Relaxed point defects in AgI (P-3m1)

Each is one defect in a periodic cell, named by the atoms that it adds and removes. Nearby atoms may have rearranged, and its site needn't be the most stable one. Unless it was free, the lattice is the bulk crystal's, which may come from another functional.

One I vacancy (Ag24I23, charge +1), relaxed in r2SCAN+rVV10:
47
Lattice="8.8789 0 -7.4722 -4.4395 7.6894 -7.4722 4.4395 7.6894 7.4722" pbc="T T T"
I 4.371 5.164 -9.607
I 2.276 8.947 -9.601
I 6.634 9.035 -9.606
Ag 6.458 6.51 -8.266
Ag 2.146 6.451 -8.195
Ag 4.431 10.244 -8.184
Ag 8.889 6.297 -6.784
Ag -1.145 8.362 -6.781
Ag -0.018 5.141 -6.654
Ag 4.356 5.192 -6.729
Ag 2.205 8.98 -6.694
Ag 6.651 8.972 -6.703
Ag 8.871 12.718 -6.726
Ag 4.45 12.817 -6.699
I 4.44 10.26 -5.35
I 4.409 2.684 -5.296
I -2.291 6.324 -5.289
I 2.181 6.445 -5.322
I 6.554 6.422 -5.314
I 8.868 10.207 -5.328
I 0.058 10.368 -5.304
I 6.717 14.024 -5.319
I 8.83 5.069 -2.131
I 4.497 5.163 -2.137
I 2.236 9.035 -2.075
I 6.575 8.955 -2.079
I 0.004 12.744 -2.132
I 4.475 12.751 -2.075
I 0.007 5.293 -1.955
I 10.901 8.871 -1.996
I 2.377 1.189 -1.949
Ag -0.024 2.534 -1.891
Ag 4.637 2.703 -0.781
Ag 11.111 6.175 -0.792
Ag 2.432 6.506 -0.77
Ag 8.674 10.394 -0.779
Ag 2.196 13.875 -0.768
Ag 6.74 6.44 -0.727
Ag -0.013 10.174 -0.728
Ag 4.433 10.25 -0.658
Ag 4.539 5.192 0.744
Ag 10.09 8.406 0.666
Ag 2.218 8.965 0.817
Ag 6.675 8.986 0.814
I 6.72 6.444 2.148
I 2.345 6.404 2.182
I 4.446 10.26 2.202

One I vacancy (Ag24I23, charge -1), relaxed in r2SCAN+rVV10:
47
Lattice="8.8789 0 -7.4722 -4.4395 7.6894 -7.4722 4.4395 7.6894 7.4722" pbc="T T T"
I 4.385 5.142 -9.655
I 6.613 9 -9.653
I 2.251 8.974 -9.644
Ag 6.656 6.39 -8.365
Ag 2.192 6.41 -8.284
Ag 4.427 10.248 -8.276
Ag 4.46 5.124 -6.78
Ag 6.662 8.905 -6.759
Ag 4.511 12.906 -6.753
Ag 8.879 12.857 -6.765
Ag -0.083 5.151 -6.708
Ag 2.134 9.003 -6.75
Ag 7.477 1.802 -5.871
Ag 8.91 4.182 -5.891
Ag -3.064 9.44 -5.845
I 4.609 2.545 -5.472
I 6.782 6.314 -5.524
I -2.263 6.572 -5.466
I -0.154 10.213 -5.51
I 4.429 10.288 -5.462
I 6.705 14.283 -5.503
I 2.227 6.408 -5.444
I 8.881 10.275 -5.448
I 8.872 5.088 -2.17
I 4.483 5.151 -2.185
I 0.004 12.766 -2.17
I 2.214 1.287 -2.087
I -0.009 5.094 -2.072
I 2.216 8.965 -2.132
I 6.65 8.974 -2.133
I 11.115 8.992 -2.087
I 4.425 12.785 -2.13
Ag 4.417 2.573 -0.877
Ag 11.121 6.437 -0.877
Ag 2.207 6.354 -0.846
Ag 6.68 6.417 -0.818
Ag -0.014 10.235 -0.816
Ag 4.432 10.233 -0.773
Ag 8.925 10.259 -0.838
Ag 2.198 14.133 -0.831
Ag 0.017 2.541 -0.666
Ag 4.426 5.121 0.686
Ag 2.216 8.874 0.753
Ag 6.756 9.019 0.753
I 2.118 6.286 1.997
I 6.645 6.404 2.024
I 4.45 10.231 2.049

One Ag vacancy (Ag23I24, charge -1), relaxed in r2SCAN+rVV10:
47
Lattice="8.8789 0 -7.4722 -4.4395 7.6894 -7.4722 4.4395 7.6894 7.4722" pbc="T T T"
I 4.432 5.095 -9.567
I 2.303 9.02 -9.547
I 6.544 9.015 -9.536
Ag 2.235 6.493 -8.257
Ag 6.648 6.481 -8.251
Ag 2.328 9.039 -6.751
Ag 6.661 1.271 -6.704
Ag 0.025 5.155 -6.724
Ag 4.434 5.165 -6.715
Ag 8.863 5.151 -6.707
Ag -2.197 8.981 -6.706
Ag 6.557 9.025 -6.74
Ag 4.448 12.706 -6.74
Ag 8.852 12.8 -6.717
I 4.445 2.582 -5.376
I 8.887 2.577 -5.383
I -2.222 6.409 -5.377
I 2.217 6.43 -5.376
I 6.667 6.416 -5.372
I 0.009 10.256 -5.378
I 4.443 10.26 -5.369
I 8.878 10.252 -5.378
I 6.664 14.112 -5.375
I 2.223 1.282 -2.097
I 8.879 4.998 -2.065
I -0.02 5.122 -2.096
I 4.416 5.123 -2.093
I 6.65 8.94 -2.099
I 11.097 8.944 -2.097
I 2.198 8.977 -2.099
I 0.009 12.815 -2.095
I 4.453 12.814 -2.1
Ag 4.512 2.518 -0.776
Ag -0.001 2.559 -0.758
Ag 6.732 6.346 -0.787
Ag 2.213 6.414 -0.764
Ag 11.025 6.354 -0.778
Ag -0.093 10.21 -0.79
Ag 4.435 10.248 -0.776
Ag 8.879 10.234 -0.763
Ag 2.226 14.09 -0.765
Ag 6.662 8.963 0.749
Ag 4.479 5.122 0.757
Ag 2.196 8.995 0.752
I 2.235 6.419 2.092
I 6.681 6.428 2.092
I 4.445 10.268 2.088

One interstitial I atom (Ag24I25, charge +1), loosely relaxed in r2SCAN+rVV10:
49
Lattice="8.8789 0 -7.4722 -4.4395 7.6894 -7.4722 4.4395 7.6894 7.4722" pbc="T T T"
I 5.217 9.798 -11.852
I 4.317 5.114 -9.652
I 2.251 8.977 -9.491
I 6.713 8.936 -9.303
Ag 6.559 6.137 -8.354
Ag 2.182 6.434 -8.186
Ag 4.395 10.305 -8.067
Ag 8.901 5.686 -6.806
I 8.403 2.756 -6.738
Ag 0.09 5.067 -6.68
Ag 4.39 5.135 -6.744
Ag 8.863 12.88 -6.681
Ag -1.731 8.713 -6.607
Ag 2.273 8.93 -6.629
Ag 4.451 12.938 -6.622
Ag 6.606 9.258 -6.415
I 6.574 6.532 -5.454
I 4.31 2.652 -5.323
I -2.15 6.215 -5.311
I 2.243 6.406 -5.314
I 0.184 10.326 -5.256
I 8.968 10.297 -5.302
I 6.713 14.137 -5.295
I 4.358 10.404 -5.221
Ag -0.136 2.567 -2.259
I 0.088 5.368 -2.225
I 10.772 8.829 -2.205
I 4.5 5.092 -2.104
I 6.543 8.906 -2.118
I 2.195 8.97 -2.066
I 0 12.817 -2.1
I 4.453 12.79 -2.066
I 2.352 1.217 -1.96
I 8.812 5.1 -2.025
Ag 11.106 6.283 -0.773
Ag 2.414 6.422 -0.757
Ag 4.403 10.238 -0.753
Ag 8.652 10.338 -0.798
Ag 4.547 2.63 -0.66
Ag 6.659 6.41 -0.68
Ag 0.12 10.355 -0.658
Ag 2.23 13.992 -0.713
Ag 10.444 8.669 0.654
Ag 4.519 5.143 0.799
Ag 2.22 8.882 0.805
Ag 6.641 8.949 0.751
I 4.431 10.19 2.145
I 2.27 6.329 2.16
I 6.662 6.479 2.196

One interstitial I atom (Ag24I25, charge -1), relaxed in r2SCAN+rVV10:
49
Lattice="8.8789 0 -7.4722 -4.4395 7.6894 -7.4722 4.4395 7.6894 7.4722" pbc="T T T"
I 4.348 5.318 -9.573
I 2.24 8.965 -9.508
I 6.612 8.924 -9.427
Ag 4.398 10.297 -8.165
Ag 2.131 6.429 -8.135
Ag 6.605 6.369 -8.086
I -3.516 7.894 -7.515
Ag 7.133 1.275 -6.791
Ag -0.047 5.135 -6.7
Ag 4.38 5.108 -6.7
Ag 2.164 8.905 -6.663
Ag 4.461 12.851 -6.655
Ag 6.542 8.974 -6.566
Ag 8.974 12.823 -6.64
Ag 8.902 5.132 -6.502
I 4.708 2.457 -5.779
I -0.077 10.172 -5.414
I 2.221 6.339 -5.276
I 6.568 6.432 -5.259
I 8.799 10.201 -5.322
I 4.314 10.276 -5.303
I 6.628 14.051 -5.301
I 8.685 2.834 -4.942
I -2.065 5.755 -4.882
Ag -2.447 8.616 -4.94
I 2.663 1.874 -2.857
Ag 2.101 14.462 -2.394
I -0.193 12.575 -2.252
I 10.851 8.889 -2.25
I 6.461 9.004 -2.181
I 4.489 5.245 -2.065
I 2.086 8.904 -2.116
I 4.392 12.839 -2.053
I 8.901 5.169 -2.013
I -0.008 5.138 -1.849
Ag 0.077 2.362 -1.715
Ag 8.706 10.381 -1.102
Ag 6.715 6.488 -0.796
Ag 4.258 10.268 -0.806
Ag 4.367 2.545 -0.743
Ag 2.258 6.404 -0.663
Ag 11.221 6.428 -0.721
Ag -0.015 10.286 -0.655
Ag 6.743 8.991 0.687
Ag 4.372 5.053 0.775
Ag 2.154 8.97 0.777
I 4.476 10.116 2.009
I 6.588 6.384 2.056
I 2.278 6.459 2.187

I in place of one Ag atom (Ag23I25, charge -2), relaxed in r2SCAN+rVV10:
48
Lattice="8.8789 0 -7.4722 -4.4395 7.6894 -7.4722 4.4395 7.6894 7.4722" pbc="T T T"
I 1.273 8.584 -10.162
I 4.411 5.141 -9.652
I 4.456 9.051 -8.436
Ag 6.581 6.701 -8.273
Ag 2.268 6.78 -8.227
Ag 4.39 5.374 -6.824
Ag 4.43 12.651 -6.752
Ag 8.866 12.766 -6.826
Ag 8.825 5.128 -6.69
Ag -2.197 8.983 -6.691
Ag 6.571 1.351 -6.63
Ag 0.069 5.227 -6.579
Ag 2.439 9.305 -6.563
Ag 6.486 9.232 -6.538
I 4.381 2.82 -5.472
I 0.055 10.364 -5.524
I 6.712 14.113 -5.505
I -2.312 6.365 -5.406
I 6.68 6.465 -5.399
I 8.876 10.237 -5.36
I 8.888 2.554 -5.251
I 2.22 6.563 -5.322
I 4.487 10.569 -4.897
I -1.235 8.558 -2.632
I 0.019 12.674 -2.184
I 4.428 5.127 -2.108
I 8.827 5.083 -2.094
I 6.701 8.909 -2.055
I 11.037 8.908 -2.06
I 1.952 1.217 -2.047
I 0.016 4.949 -2.045
I 2.491 8.917 -1.997
I 4.457 12.738 -1.915
Ag 11.076 6.257 -0.866
Ag 4.595 2.514 -0.816
Ag 2.139 6.375 -0.769
Ag 8.87 10.335 -0.826
Ag 2.219 14.061 -0.796
Ag 6.714 6.351 -0.727
Ag -0.097 10.117 -0.699
Ag -0.113 2.504 -0.599
Ag 4.565 10.255 -0.601
Ag 4.462 5.275 0.728
Ag 2.234 8.99 0.807
Ag 6.712 8.992 0.814
I 2.214 6.405 2.126
I 6.69 6.484 2.146
I 4.448 10.273 2.219

I in place of one Ag atom (Ag23I25, charge -1, atomic moments summing to 0.7 μB), loosely relaxed in r2SCAN+rVV10:
48
Lattice="8.8789 0 -7.4722 -4.4395 7.6894 -7.4722 4.4395 7.6894 7.4722" pbc="T T T"
I 1.121 8.58 -10.019
I 7.315 8.816 -9.773
I 4.388 5.097 -9.672
I 3.987 8.99 -8.525
Ag 6.628 6.423 -8.37
Ag 2.167 6.516 -8.258
Ag 6.47 9.233 -7.064
Ag 4.419 5.307 -6.82
Ag 0.051 5.142 -6.68
Ag 8.826 5.174 -6.676
Ag -2.267 9.01 -6.681
Ag 4.505 12.765 -6.725
Ag 8.938 12.822 -6.731
Ag 6.577 1.36 -6.638
Ag 2.437 9.26 -6.201
I 6.654 6.579 -5.499
I 4.389 2.775 -5.432
I -2.189 6.431 -5.36
I 2.208 6.462 -5.352
I 8.9 10.221 -5.433
I 0.011 10.33 -5.406
I 6.777 14.176 -5.425
I 8.865 2.613 -5.259
I 4.825 10.481 -5.119
I 0.048 5.034 -2.08
I 4.463 5.129 -2.085
I 8.918 5.073 -2.064
I 2.442 8.893 -2.085
I 6.705 8.873 -2.061
I 11.042 8.951 -2.064
I 0.058 12.823 -2.143
I 1.92 1.254 -2.048
I 4.374 12.634 -2.033
Ag 11.118 6.334 -0.795
Ag 0.241 10.326 -0.765
Ag 8.854 10.295 -0.795
Ag 2.292 14.105 -0.75
Ag 4.363 2.604 -0.721
Ag 6.758 6.323 -0.72
Ag 2.191 6.377 -0.732
Ag -0.152 2.589 -0.614
Ag 4.564 10.172 -0.634
Ag 4.493 5.244 0.769
Ag 6.728 8.933 0.811
Ag 2.283 8.968 0.798
I 2.236 6.405 2.13
I 6.737 6.424 2.164
I 4.476 10.259 2.182

Ag in place of one I atom (Ag25I23, charge +2), loosely relaxed in r2SCAN+rVV10:
48
Lattice="8.8789 0 -7.4722 -4.4395 7.6894 -7.4722 4.4395 7.6894 7.4722" pbc="T T T"
I 4.354 5.222 -9.521
I 2.229 8.975 -9.525
I 6.57 9.081 -9.547
Ag 6.472 6.523 -8.176
Ag 2.117 6.526 -8.06
Ag 4.395 10.257 -8.103
Ag 8.889 7.114 -6.782
Ag -0.506 8.048 -6.829
Ag 8.87 12.847 -6.738
Ag 4.385 5.28 -6.62
Ag 2.244 9.016 -6.558
Ag 6.59 9 -6.592
Ag 4.392 12.807 -6.576
Ag 0.046 5.138 -6.527
I -2.305 6.439 -5.313
I -0.027 10.368 -5.283
I 8.873 10.358 -5.287
I 6.734 14.152 -5.343
I 4.494 2.711 -5.242
I 6.621 6.436 -5.244
I 2.216 6.47 -5.186
I 4.438 10.302 -5.249
I 8.769 5.067 -2.067
I -0.005 12.59 -2.103
I 4.544 5.233 -2.022
I 6.617 9.015 -1.979
I 2.306 9.081 -1.988
I 4.537 12.76 -2.018
I 0.013 5.466 -1.854
I 10.826 8.947 -1.863
I 2.44 1.271 -1.821
Ag -0.039 2.72 -1.842
Ag 10.997 6.085 -0.739
Ag 2.425 6.51 -0.676
Ag 2.302 13.787 -0.716
Ag 4.735 2.817 -0.636
Ag 6.805 6.557 -0.588
Ag -0.011 9.898 -0.619
Ag 8.607 10.52 -0.607
Ag 4.469 10.283 -0.541
Ag 9.355 8.047 0.638
Ag 4.529 5.269 0.848
Ag 2.271 8.999 0.949
Ag 6.645 9.056 0.981
I 2.288 6.414 2.245
I 6.689 6.478 2.286
I 4.444 10.303 2.325
Ag 4.421 7.65 6.201
